Relaxed structures from a DFT study of H at the coincidence interface of Cu(111) with Si-terminated 3C-SiC(111)

They can include metastable forms and reference structures, such as a clean host or a free molecule. Learned potentials proposed many of the starting structures, and made any amorphous part.

A slab (C36Cu91HSi36, net moment 6.5 μB), relaxed in r2SCAN with the first 31 atoms held:
164
Lattice="8.8487 2.1895 0 -6.3205 6.5684 0 0 0 35.41" pbc="T T F"
Si -2.102 2.193 14.074
Si 0.854 2.906 14.081
Si 3.801 3.646 14.077
Si -4.214 4.379 14.081
Si -1.255 5.105 14.096
Si 1.691 5.828 14.074
Si -6.311 6.565 14.053
Si -3.354 7.295 14.074
Si -0.404 8.031 14.081
C 4.23 1.941 14.643
C 2.111 4.127 14.643
C 5.064 4.869 14.643
C 1.278 1.195 14.693
C 7.186 2.686 14.693
C -0.829 3.401 14.708
C -2.944 5.589 14.708
C 0.008 6.327 14.708
C 2.941 7.057 14.693
Cu -1.25 2.238 16.516
Cu -0.014 4.308 16.505
Cu -2.566 4.429 16.505
Cu -3.741 6.535 16.516
Cu 1.226 6.544 16.516
Cu -6.311 6.565 16.517
Cu -1.185 6.579 16.505
Cu 1.317 2.078 16.568
Cu 3.895 2.175 16.596
Cu 6.401 2.278 16.568
Cu 2.481 4.3 16.596
Cu 5.029 4.463 16.596
Cu 3.686 6.581 16.568
Si -2.099 2.188 6.504
Si 0.851 2.918 6.505
Si 3.801 3.646 6.502
Si -4.202 4.375 6.504
Si -1.255 5.105 6.5
Si 1.694 5.833 6.504
Si -6.311 6.565 6.501
Si -3.36 7.295 6.504
Si -0.414 8.023 6.504
C 1.273 1.213 7.108
C 4.223 1.943 7.117
C 7.172 2.673 7.109
C -0.834 3.403 7.113
C 2.116 4.132 7.117
C 5.065 4.862 7.117
C -2.94 5.592 7.113
C 0.009 6.321 7.113
C 2.959 7.051 7.109
Si 1.274 1.213 9.017
Si 4.223 1.943 9.023
Si 7.171 2.673 9.017
Si -0.835 3.403 9.022
Si 2.115 4.131 9.023
Si 5.065 4.863 9.023
Si -2.939 5.592 9.022
Si 0.009 6.32 9.022
Si 2.959 7.051 9.017
C -0.412 1.699 9.636
C 2.536 2.427 9.642
C 5.489 3.159 9.642
C -2.519 3.891 9.646
C 0.429 4.618 9.646
C 3.379 5.35 9.642
C -4.627 6.079 9.636
C -1.675 6.807 9.646
C 1.274 7.538 9.636
Si -0.412 1.701 11.538
Si 2.538 2.428 11.546
Si 5.488 3.161 11.546
Si 3.378 5.349 11.546
Si -4.625 6.078 11.538
Si 1.272 7.538 11.538
Si -2.521 3.892 11.552
Si 0.429 4.616 11.552
Si -1.673 6.808 11.552
C -2.092 2.188 12.163
C 0.85 2.909 12.166
C 3.801 3.646 12.157
C -4.209 4.381 12.166
C -1.255 5.105 12.182
C 1.69 5.839 12.163
C -6.311 6.565 12.154
C -3.363 7.289 12.163
C -0.406 8.026 12.166
Cu -0.008 1.45 18.611
Cu 2.555 1.456 18.62
Cu 5.098 1.454 18.612
Cu -1.278 3.649 18.587
Cu 1.256 3.617 18.613
Cu 3.802 3.644 18.629
Cu 6.318 3.659 18.622
Cu 0.019 5.811 18.588
Cu 2.53 5.816 18.62
Cu -5.043 5.853 18.613
Cu -2.505 5.853 18.586
Cu 5.05 5.862 18.614
Cu 1.287 8.01 18.612
Cu 1.271 0.726 20.682
Cu -2.524 2.917 20.676
Cu -0.004 2.906 20.672
Cu 2.532 2.908 20.684
Cu 5.065 2.907 20.69
Cu 7.592 2.907 20.68
Cu -3.782 5.111 20.674
Cu -1.258 5.101 20.661
Cu 1.27 5.091 20.676
Cu 3.8 5.103 20.688
Cu -2.513 7.291 20.674
Cu 0.016 7.281 20.671
Cu 2.54 7.288 20.679
Cu -1.264 2.176 22.738
Cu 1.265 2.179 22.746
Cu 3.792 2.176 22.745
Cu 6.326 2.172 22.738
Cu -2.524 4.369 22.739
Cu 0 4.362 22.733
Cu 2.532 4.362 22.744
Cu 5.059 4.367 22.738
Cu -3.785 6.559 22.738
Cu -1.258 6.554 22.735
Cu 1.269 6.551 22.736
Cu 3.798 6.557 22.741
Cu 2.532 8.743 22.741
Cu 0.001 1.447 24.8
Cu 2.522 1.444 24.815
Cu 5.055 1.448 24.801
Cu -1.264 3.633 24.804
Cu 1.263 3.643 24.815
Cu 3.797 3.632 24.815
Cu 6.318 3.635 24.799
Cu -5.053 5.828 24.801
Cu -2.526 5.828 24.805
Cu 0.001 5.822 24.8
Cu 2.528 5.823 24.8
Cu 5.054 5.825 24.805
Cu 1.265 8.012 24.801
Cu 7.579 2.899 26.848
Cu -0.004 7.275 26.85
Cu 2.528 7.279 26.849
Cu 1.24 0.702 26.884
Cu -2.535 2.898 26.858
Cu -0.002 2.898 26.857
Cu 2.525 2.899 26.858
Cu 5.07 2.888 26.886
Cu -3.794 5.093 26.858
Cu -1.265 5.086 26.858
Cu 1.262 5.109 26.886
Cu 3.786 5.088 26.858
Cu -2.531 7.281 26.857
Cu -1.267 2.189 28.885
Cu 1.26 2.17 28.9
Cu 3.786 2.167 28.901
Cu -2.532 4.356 28.901
Cu 0 4.362 28.901
Cu 2.526 4.356 28.902
Cu 5.055 4.351 28.903
Cu -3.803 6.547 28.899
Cu -1.288 6.536 28.887
Cu 3.807 6.534 28.887
Cu 6.318 2.164 28.952
Cu 1.262 6.551 28.951
Cu 2.518 8.735 28.951
H 1.26 8.006 29.884

A slab (C36Cu91HSi36, net moment 6.5 μB), relaxed in r2SCAN with the first 31 atoms held:
164
Lattice="8.8487 2.1895 0 -6.3205 6.5684 0 0 0 35.41" pbc="T T F"
Si -2.102 2.193 14.074
Si 0.854 2.906 14.081
Si 3.801 3.646 14.077
Si -4.214 4.379 14.081
Si -1.255 5.105 14.096
Si 1.691 5.828 14.074
Si -6.311 6.565 14.053
Si -3.354 7.295 14.074
Si -0.404 8.031 14.081
C 4.23 1.941 14.643
C 2.111 4.127 14.643
C 5.064 4.869 14.643
C 1.278 1.195 14.693
C 7.186 2.686 14.693
C -0.829 3.401 14.708
C -2.944 5.589 14.708
C 0.008 6.327 14.708
C 2.941 7.057 14.693
Cu -1.25 2.238 16.516
Cu -0.014 4.308 16.505
Cu -2.566 4.429 16.505
Cu -3.741 6.535 16.516
Cu 1.226 6.544 16.516
Cu -6.311 6.565 16.517
Cu -1.185 6.579 16.505
Cu 1.317 2.078 16.568
Cu 3.895 2.175 16.596
Cu 6.401 2.278 16.568
Cu 2.481 4.3 16.596
Cu 5.029 4.463 16.596
Cu 3.686 6.581 16.568
Si -2.099 2.188 6.505
Si 0.851 2.918 6.506
Si 3.801 3.646 6.503
Si -4.202 4.375 6.506
Si -1.255 5.106 6.501
Si 1.693 5.833 6.505
Si -6.311 6.565 6.502
Si -3.359 7.295 6.505
Si -0.414 8.023 6.505
C 1.274 1.213 7.109
C 4.223 1.943 7.118
C 7.172 2.673 7.109
C -0.834 3.403 7.114
C 2.116 4.132 7.118
C 5.065 4.862 7.118
C -2.939 5.592 7.114
C 0.009 6.321 7.114
C 2.959 7.051 7.109
Si 1.274 1.214 9.018
Si 4.223 1.943 9.024
Si 7.171 2.673 9.018
Si -0.835 3.403 9.023
Si 2.116 4.132 9.024
Si 5.065 4.863 9.024
Si -2.939 5.593 9.023
Si 0.009 6.32 9.023
Si 2.959 7.051 9.018
C -0.412 1.699 9.636
C 2.537 2.427 9.643
C 5.489 3.159 9.643
C -2.519 3.891 9.647
C 0.429 4.618 9.647
C 3.379 5.35 9.643
C -4.626 6.079 9.636
C -1.675 6.807 9.647
C 1.274 7.538 9.636
Si -0.412 1.7 11.538
Si 2.538 2.428 11.547
Si 5.488 3.161 11.547
Si 3.378 5.349 11.547
Si -4.625 6.078 11.538
Si 1.272 7.538 11.539
Si -2.521 3.892 11.553
Si 0.429 4.616 11.553
Si -1.673 6.808 11.553
C -2.092 2.188 12.164
C 0.85 2.909 12.166
C 3.801 3.646 12.157
C -4.209 4.381 12.166
C -1.255 5.105 12.182
C 1.69 5.839 12.164
C -6.311 6.565 12.154
C -3.363 7.289 12.164
C -0.405 8.026 12.167
Cu -0.008 1.449 18.611
Cu 2.555 1.457 18.621
Cu 5.098 1.454 18.613
Cu -1.278 3.648 18.587
Cu 1.257 3.616 18.613
Cu 3.802 3.643 18.627
Cu 6.32 3.659 18.622
Cu 0.02 5.812 18.587
Cu 2.531 5.816 18.621
Cu -5.043 5.852 18.61
Cu -2.505 5.854 18.587
Cu 5.051 5.863 18.613
Cu 1.288 8.011 18.611
Cu 1.269 0.722 20.68
Cu -2.525 2.915 20.676
Cu -0.003 2.905 20.672
Cu 2.533 2.909 20.686
Cu 5.067 2.907 20.688
Cu 7.593 2.905 20.68
Cu -3.784 5.111 20.674
Cu -1.257 5.1 20.656
Cu 1.27 5.092 20.674
Cu 3.801 5.102 20.687
Cu -2.513 7.291 20.675
Cu 0.018 7.282 20.673
Cu 2.539 7.289 20.68
Cu -1.264 2.172 22.737
Cu 1.264 2.174 22.741
Cu 3.796 2.176 22.741
Cu 6.328 2.172 22.741
Cu -2.524 4.369 22.731
Cu -0.001 4.362 22.731
Cu 2.532 4.365 22.742
Cu 5.061 4.365 22.741
Cu -3.788 6.559 22.738
Cu -1.256 6.552 22.731
Cu 1.272 6.551 22.738
Cu 3.797 6.557 22.742
Cu 2.533 8.742 22.751
Cu -0.001 1.449 24.808
Cu 2.53 1.446 24.809
Cu 5.058 1.443 24.802
Cu -1.266 3.629 24.794
Cu 1.262 3.635 24.801
Cu 3.793 3.634 24.806
Cu 6.319 3.635 24.809
Cu -5.051 5.823 24.809
Cu -2.53 5.828 24.794
Cu 0.006 5.824 24.796
Cu 2.528 5.822 24.811
Cu 5.058 5.825 24.802
Cu 1.261 8.01 24.809
Cu -1.267 5.087 26.823
Cu 1.259 0.711 26.855
Cu -2.528 2.908 26.872
Cu -0.008 2.911 26.871
Cu 2.524 2.899 26.857
Cu 5.052 2.896 26.857
Cu 7.579 2.895 26.856
Cu -3.781 5.085 26.871
Cu 1.251 5.085 26.874
Cu 3.791 5.087 26.858
Cu -2.525 7.268 26.873
Cu -0.012 7.266 26.872
Cu 2.528 7.277 26.856
Cu -1.271 2.138 28.896
Cu 1.258 2.175 28.896
Cu 3.791 2.166 28.897
Cu 6.309 2.159 28.897
Cu -2.523 4.359 28.948
Cu -0.011 4.361 28.949
Cu 2.524 4.353 28.897
Cu 5.052 4.356 28.898
Cu -1.268 6.534 28.949
Cu 3.797 6.542 28.896
Cu -3.819 6.56 28.896
Cu 1.285 6.556 28.897
Cu 2.523 8.735 28.898
H -1.269 5.084 29.893
